Relaxed structures from a DFT study of CHOH adsorbed on Si-terminated Mo3Si(110)

They can include metastable forms and reference structures, such as a clean host or a free molecule. Learned potentials proposed many of the starting structures, and made any amorphous part.

A slab (CH2Mo48OSi24), relaxed in rev-vdW-DF2 with the first 32 atoms held:
76
Lattice="11.9807 0 0 -3.9936 11.2955 0 0 0 22.5" pbc="T T F"
Si 5.99 0 6
Si 9.984 1.412 6
Si 1.997 2.824 6
Si 5.99 4.236 6
Si -1.997 5.648 6
Si 1.997 7.06 6
Si 5.99 8.472 6
Si -1.997 9.884 6
Mo 0.499 0.706 6.865
Mo 3.494 0.706 6.865
Mo -0.499 3.53 6.865
Mo 8.486 3.53 6.865
Mo 4.493 6.354 6.865
Mo 7.488 6.354 6.865
Mo 0.499 9.178 6.865
Mo 3.494 9.178 6.865
Mo 7.987 0.706 7.729
Mo 5.99 2.118 7.729
Mo 3.994 3.53 7.729
Mo 1.997 4.942 7.729
Mo 0 6.354 7.729
Mo -1.997 7.766 7.729
Mo 7.987 9.178 7.729
Mo 5.99 10.589 7.729
Mo 1.498 2.118 8.594
Mo 10.483 2.118 8.594
Mo 6.489 4.942 8.594
Mo 9.485 4.942 8.594
Mo 2.496 7.766 8.594
Mo 5.491 7.766 8.594
Mo -1.498 10.589 8.594
Mo 1.498 10.589 8.594
Si 3.985 1.394 9.444
Si 7.994 2.835 9.435
Si -0.003 4.223 9.427
Si 3.997 5.652 9.428
Si 7.967 7.054 9.441
Si 0.01 8.488 9.443
Si 3.993 9.871 9.443
Si 7.983 11.291 9.427
Mo 9.432 0.623 10.318
Mo 6.563 0.775 10.312
Mo 5.43 3.441 10.317
Mo 2.557 3.607 10.32
Mo 1.436 6.268 10.316
Mo -1.437 6.443 10.311
Mo -2.562 9.11 10.318
Mo 6.542 9.273 10.392
Mo 9.995 3.548 11.136
Mo 5.973 6.304 11.145
Mo 3.981 7.742 11.139
Mo 1.992 0.691 11.169
Mo 0.002 2.114 11.152
Mo 7.987 4.933 11.158
Mo 2.007 9.177 11.175
Mo 0.011 10.593 11.166
Mo 4.446 2.032 12.103
Mo 7.535 2.171 12.099
Mo 0.454 4.872 12.094
Mo 3.541 4.995 12.11
Mo 8.442 7.683 12.078
Mo -0.455 7.813 12.113
Mo 4.507 10.482 12.199
Mo 7.582 10.775 12.168
Si 6.072 0.05 12.702
Si 9.915 1.428 12.658
Si 2.045 2.882 12.685
Si 5.943 4.144 12.692
Si -1.951 5.707 12.682
Si 1.959 6.99 12.686
Si 5.999 8.334 12.716
Si -2.026 9.795 12.697
C 5.582 9.729 13.941
O 6.853 10.444 14.269
H 7.454 9.825 14.738
H 5.028 9.519 14.868

A slab (CH2Mo48OSi24), relaxed in rev-vdW-DF2 with the first 32 atoms held:
76
Lattice="11.9807 0 0 -3.9936 11.2955 0 0 0 22.5" pbc="T T F"
Si 5.99 0 6
Si 9.984 1.412 6
Si 1.997 2.824 6
Si 5.99 4.236 6
Si -1.997 5.648 6
Si 1.997 7.06 6
Si 5.99 8.472 6
Si -1.997 9.884 6
Mo 0.499 0.706 6.865
Mo 3.494 0.706 6.865
Mo -0.499 3.53 6.865
Mo 8.486 3.53 6.865
Mo 4.493 6.354 6.865
Mo 7.488 6.354 6.865
Mo 0.499 9.178 6.865
Mo 3.494 9.178 6.865
Mo 7.987 0.706 7.729
Mo 5.99 2.118 7.729
Mo 3.994 3.53 7.729
Mo 1.997 4.942 7.729
Mo 0 6.354 7.729
Mo -1.997 7.766 7.729
Mo 7.987 9.178 7.729
Mo 5.99 10.589 7.729
Mo 1.498 2.118 8.594
Mo 10.483 2.118 8.594
Mo 6.489 4.942 8.594
Mo 9.485 4.942 8.594
Mo 2.496 7.766 8.594
Mo 5.491 7.766 8.594
Mo -1.498 10.589 8.594
Mo 1.498 10.589 8.594
Si 0.006 0.018 9.438
Si 3.991 1.395 9.445
Si 7.997 2.832 9.437
Si -0.009 4.222 9.432
Si 4.001 5.661 9.436
Si 7.975 7.051 9.441
Si 0.004 8.483 9.43
Si 3.997 9.881 9.433
Mo 9.427 0.622 10.326
Mo 6.57 0.762 10.332
Mo 5.429 3.442 10.315
Mo 2.558 3.613 10.316
Mo 1.435 6.263 10.317
Mo -1.44 6.441 10.317
Mo -2.56 9.095 10.316
Mo 6.527 9.273 10.314
Mo 1.984 9.161 11.139
Mo 2 0.711 11.163
Mo 0.005 2.129 11.159
Mo 9.995 3.541 11.151
Mo 7.99 4.95 11.157
Mo 5.987 6.355 11.158
Mo 3.988 7.769 11.16
Mo -0.008 10.578 11.163
Mo 4.456 2.068 12.122
Mo 7.565 2.226 12.057
Mo 0.45 4.874 12.102
Mo 3.538 5.003 12.104
Mo 8.44 7.707 12.111
Mo -0.457 7.83 12.105
Mo 7.532 10.671 12.081
Mo 4.347 10.43 12.242
Si 5.998 0.082 12.692
Si 9.934 1.349 12.686
Si 2.045 2.889 12.69
Si 5.95 4.178 12.686
Si -1.953 5.714 12.688
Si 1.949 6.995 12.685
Si 6.054 8.532 12.691
Si -2.051 9.822 12.686
C 3.897 10.496 14.254
H 3.368 9.633 14.699
H 8.672 0.818 14.819
O 8.175 0.057 15.225

A slab (CH2Mo48OSi24), relaxed in rev-vdW-DF2 with the first 32 atoms held:
76
Lattice="11.9807 0 0 -3.9936 11.2955 0 0 0 22.5" pbc="T T F"
Si 5.99 0 6
Si 9.984 1.412 6
Si 1.997 2.824 6
Si 5.99 4.236 6
Si -1.997 5.648 6
Si 1.997 7.06 6
Si 5.99 8.472 6
Si -1.997 9.884 6
Mo 0.499 0.706 6.865
Mo 3.494 0.706 6.865
Mo -0.499 3.53 6.865
Mo 8.486 3.53 6.865
Mo 4.493 6.354 6.865
Mo 7.488 6.354 6.865
Mo 0.499 9.178 6.865
Mo 3.494 9.178 6.865
Mo 7.987 0.706 7.729
Mo 5.99 2.118 7.729
Mo 3.994 3.53 7.729
Mo 1.997 4.942 7.729
Mo 0 6.354 7.729
Mo -1.997 7.766 7.729
Mo 7.987 9.178 7.729
Mo 5.99 10.589 7.729
Mo 1.498 2.118 8.594
Mo 10.483 2.118 8.594
Mo 6.489 4.942 8.594
Mo 9.485 4.942 8.594
Mo 2.496 7.766 8.594
Mo 5.491 7.766 8.594
Mo -1.498 10.589 8.594
Mo 1.498 10.589 8.594
Si 0.002 0.007 9.436
Si 3.99 1.396 9.432
Si 7.995 2.826 9.435
Si -0.011 4.23 9.427
Si 4.006 5.66 9.439
Si 7.972 7.044 9.445
Si 0.01 8.48 9.435
Si 3.986 9.881 9.428
Mo 9.425 0.62 10.332
Mo 5.457 3.441 10.312
Mo 2.557 3.623 10.312
Mo 1.436 6.275 10.316
Mo -1.443 6.438 10.32
Mo -2.558 9.091 10.315
Mo 6.528 9.266 10.329
Mo 6.562 0.78 10.36
Mo 0.011 2.134 11.129
Mo -0.029 10.573 11.149
Mo 1.986 0.708 11.152
Mo 9.975 3.531 11.151
Mo 7.978 4.927 11.178
Mo 5.981 6.34 11.165
Mo 3.992 7.767 11.166
Mo 1.997 9.184 11.165
Mo 4.4 2.074 12.055
Mo 0.447 4.883 12.104
Mo 3.537 5.006 12.106
Mo 8.443 7.702 12.111
Mo -0.459 7.83 12.104
Mo 4.431 10.45 12.125
Mo 7.535 10.668 12.106
Mo 7.572 2.117 12.225
Si 5.881 0.048 12.71
Si 10.032 1.392 12.677
Si 2.015 2.898 12.682
Si 5.941 4.143 12.7
Si -1.956 5.707 12.689
Si 1.947 6.997 12.686
Si 6.054 8.514 12.699
Si -2.062 9.815 12.689
C 7.102 0.777 13.956
O 4.054 10.965 14.286
H 8.878 0.058 14.641
H 6.732 1.224 14.89

A slab (CH2Mo48OSi24), relaxed in rev-vdW-DF2 with the first 32 atoms held:
76
Lattice="11.9807 0 0 -3.9936 11.2955 0 0 0 22.5" pbc="T T F"
Si 5.99 0 6
Si 9.984 1.412 6
Si 1.997 2.824 6
Si 5.99 4.236 6
Si -1.997 5.648 6
Si 1.997 7.06 6
Si 5.99 8.472 6
Si -1.997 9.884 6
Mo 0.499 0.706 6.865
Mo 3.494 0.706 6.865
Mo -0.499 3.53 6.865
Mo 8.486 3.53 6.865
Mo 4.493 6.354 6.865
Mo 7.488 6.354 6.865
Mo 0.499 9.178 6.865
Mo 3.494 9.178 6.865
Mo 7.987 0.706 7.729
Mo 5.99 2.118 7.729
Mo 3.994 3.53 7.729
Mo 1.997 4.942 7.729
Mo 0 6.354 7.729
Mo -1.997 7.766 7.729
Mo 7.987 9.178 7.729
Mo 5.99 10.589 7.729
Mo 1.498 2.118 8.594
Mo 10.483 2.118 8.594
Mo 6.489 4.942 8.594
Mo 9.485 4.942 8.594
Mo 2.496 7.766 8.594
Mo 5.491 7.766 8.594
Mo -1.498 10.589 8.594
Mo 1.498 10.589 8.594
Si 0.012 0.012 9.439
Si 3.977 1.395 9.445
Si 7.998 2.83 9.436
Si -0.01 4.231 9.433
Si 3.997 5.653 9.434
Si 7.984 7.044 9.431
Si 0.006 8.473 9.436
Si 3.983 9.877 9.428
Mo 9.424 0.628 10.318
Mo 6.543 0.788 10.32
Mo 5.431 3.441 10.314
Mo 2.535 3.617 10.328
Mo 1.44 6.27 10.318
Mo -2.531 9.089 10.311
Mo 6.55 9.27 10.313
Mo -1.425 6.427 10.36
Mo 7.956 4.926 11.145
Mo 4 7.778 11.134
Mo 1.986 0.692 11.166
Mo -0.002 2.116 11.17
Mo 9.986 3.538 11.174
Mo 5.979 6.356 11.15
Mo 1.986 9.175 11.154
Mo -0.011 10.572 11.179
Mo 4.448 2.054 12.109
Mo 7.526 2.181 12.105
Mo 0.463 4.82 12.123
Mo 3.546 5.022 12.099
Mo 8.391 7.722 12.052
Mo 4.438 10.528 12.102
Mo 7.53 10.655 12.107
Mo -0.419 7.752 12.235
Si 6.029 0.058 12.689
Si 9.931 1.347 12.689
Si 2.06 2.869 12.7
Si 5.928 4.166 12.687
Si 9.867 5.697 12.708
Si 2.027 7.02 12.671
Si 6.007 8.546 12.682
Si -2.049 9.789 12.7
C -0.896 6.429 13.963
O 0.134 5.389 14.288
H -0.287 4.677 14.812
H -1.238 6.907 14.892

A slab (CH2Mo48OSi24), relaxed in rev-vdW-DF2 with the first 32 atoms held:
76
Lattice="11.9807 0 0 -3.9936 11.2955 0 0 0 22.5" pbc="T T F"
Si 5.99 0 6
Si 9.984 1.412 6
Si 1.997 2.824 6
Si 5.99 4.236 6
Si -1.997 5.648 6
Si 1.997 7.06 6
Si 5.99 8.472 6
Si -1.997 9.884 6
Mo 0.499 0.706 6.865
Mo 3.494 0.706 6.865
Mo -0.499 3.53 6.865
Mo 8.486 3.53 6.865
Mo 4.493 6.354 6.865
Mo 7.488 6.354 6.865
Mo 0.499 9.178 6.865
Mo 3.494 9.178 6.865
Mo 7.987 0.706 7.729
Mo 5.99 2.118 7.729
Mo 3.994 3.53 7.729
Mo 1.997 4.942 7.729
Mo 0 6.354 7.729
Mo -1.997 7.766 7.729
Mo 7.987 9.178 7.729
Mo 5.99 10.589 7.729
Mo 1.498 2.118 8.594
Mo 10.483 2.118 8.594
Mo 6.489 4.942 8.594
Mo 9.485 4.942 8.594
Mo 2.496 7.766 8.594
Mo 5.491 7.766 8.594
Mo -1.498 10.589 8.594
Mo 1.498 10.589 8.594
Si 0.003 0.015 9.433
Si 3.996 1.406 9.435
Si 7.996 2.839 9.439
Si -0.001 4.217 9.447
Si 3.997 5.652 9.434
Si 7.978 7.046 9.432
Si 0.007 8.488 9.437
Si 3.982 9.878 9.438
Mo 9.422 0.626 10.319
Mo 6.525 0.802 10.317
Mo 5.44 3.449 10.311
Mo 2.569 3.58 10.345
Mo 1.431 6.269 10.313
Mo -1.435 6.434 10.315
Mo -2.558 9.087 10.318
Mo 6.547 9.267 10.316
Mo 1.983 0.69 11.129
Mo -0.003 2.108 11.173
Mo 9.988 3.533 11.165
Mo 7.987 4.947 11.162
Mo 6 6.361 11.153
Mo 3.998 7.778 11.152
Mo 1.997 9.184 11.159
Mo -0.003 10.593 11.167
Mo 3.584 5.069 12.039
Mo 7.523 2.2 12.094
Mo 0.467 4.895 12.122
Mo 8.435 7.694 12.098
Mo -0.457 7.825 12.104
Mo 4.44 10.53 12.106
Mo 7.527 10.655 12.109
Mo 4.367 1.986 12.218
Si 6.041 0.072 12.703
Si 9.926 1.352 12.688
Si 2.021 2.901 12.726
Si 5.92 4.158 12.688
Si -1.948 5.71 12.688
Si 1.956 7.006 12.684
Si 6.035 8.542 12.684
Si -2.052 9.817 12.682
C 3.587 2.157 14.167
H 3.152 0.302 14.331
H 3.663 3.026 14.838
O 3.204 1.093 14.917
